Relaxed surfaces of In5Te (P-1)

Miller indices refer to the conventional cell with roughly a = 4.1 Å, b = 6.3 Å, c = 7.0 Å, alpha = 100.7°, beta = 105.6°, gamma = 97.2°. A slab's termination, or an adsorbate's site, needn't be the most stable one. Unless it was free, the lattice is the bulk crystal's, which may come from another functional.

A (10-2) slab (25 In and 5 Te atoms), relaxed in r2SCAN+rVV10:
30
Lattice="6.3217 0 0 -2.3975 8.8811 0 0 0 26.2895" pbc="T T F"
Te 0.849 8.7 6.831
In 2.245 2.784 6.942
In 1.331 5.781 7.361
In 5.12 3.95 7.452
In 4.346 6.944 7.549
In 5.983 0.967 7.577
In 0.565 8.573 9.873
Te 2.499 2.734 9.988
In -0.78 5.833 10.199
In 2.401 5.798 10.198
In -0.645 2.83 10.345
In 3.631 8.69 10.46
In -1.18 8.322 12.976
In 2.309 2.287 13.073
In -1.063 5.33 13.145
Te 2.098 5.33 13.145
In 1.887 8.373 13.217
In 5.376 2.338 13.313
In 0.566 1.97 15.83
In -1.481 7.83 15.944
In 4.977 4.827 16.09
In 1.795 4.862 16.092
Te 1.698 7.926 16.302
In 3.632 2.087 16.417
In 0.611 0.812 18.712
In -0.15 3.716 18.741
In -0.924 6.71 18.838
In 2.866 4.879 18.928
In 1.952 7.876 19.347
Te 3.348 1.96 19.458

A (101) slab (25 In and 5 Te atoms), relaxed in r2SCAN+rVV10 with the first 6 atoms held:
30
Lattice="6.3217 0 0 -0.8037 8.8812 0 0 0 26.2799" pbc="T T F"
Te 0.763 0.886 13.14
In 3.924 0.886 13.14
In -0.312 6.748 13.061
In 2.856 6.719 13.102
In 1.035 3.906 13.219
In 4.188 3.934 13.178
Te 1.618 6.384 6.809
In 1.368 3.311 7.035
In 4.579 3.066 7.308
In 5.745 0.232 7.393
In 2.576 0.424 7.439
In 4.585 6.108 7.408
In 1.41 6.508 9.875
Te 1.129 3.506 10.062
In 4.029 0.302 10.211
In 0.837 0.472 10.159
In 4.177 3.364 10.255
In 4.573 6.406 10.41
In 2.472 4.248 15.87
In 2.868 7.289 16.025
In 0.689 1.3 16.121
In 3.82 1.471 16.069
Te -0.406 7.147 16.218
In 5.635 4.145 16.405
In 5.272 1.348 18.841
In 2.103 1.54 18.887
In 2.46 4.546 18.872
In 2.465 7.587 18.972
In -0.645 7.343 19.245
Te 5.426 4.27 19.471

A (010) slab (15 In and 3 Te atoms), relaxed in r2SCAN+rVV10 with the first 6 atoms held:
18
Lattice="4.0076 0 0 1.7917 6.7742 0 0 0 30.6443" pbc="T T F"
In 4.737 4.427 13.262
Te 2.751 2.201 13.807
In 2.556 6.749 14.352
In 4.365 5.159 16.323
In 2.332 2.935 16.853
In 0.298 0.711 17.383
In 1.806 2.897 7.345
Te 3.824 0.591 7.444
In 3.615 5.295 8.392
In 3.349 1.391 10.39
In 1.386 3.687 10.404
In 3.029 6.09 11.36
In 3.975 5.803 19.341
Te 2.013 3.655 20.141
In 4.067 1.307 20.283
In 1.898 0.077 22.479
In 1.704 4.638 22.978
In 3.753 2.329 23.212
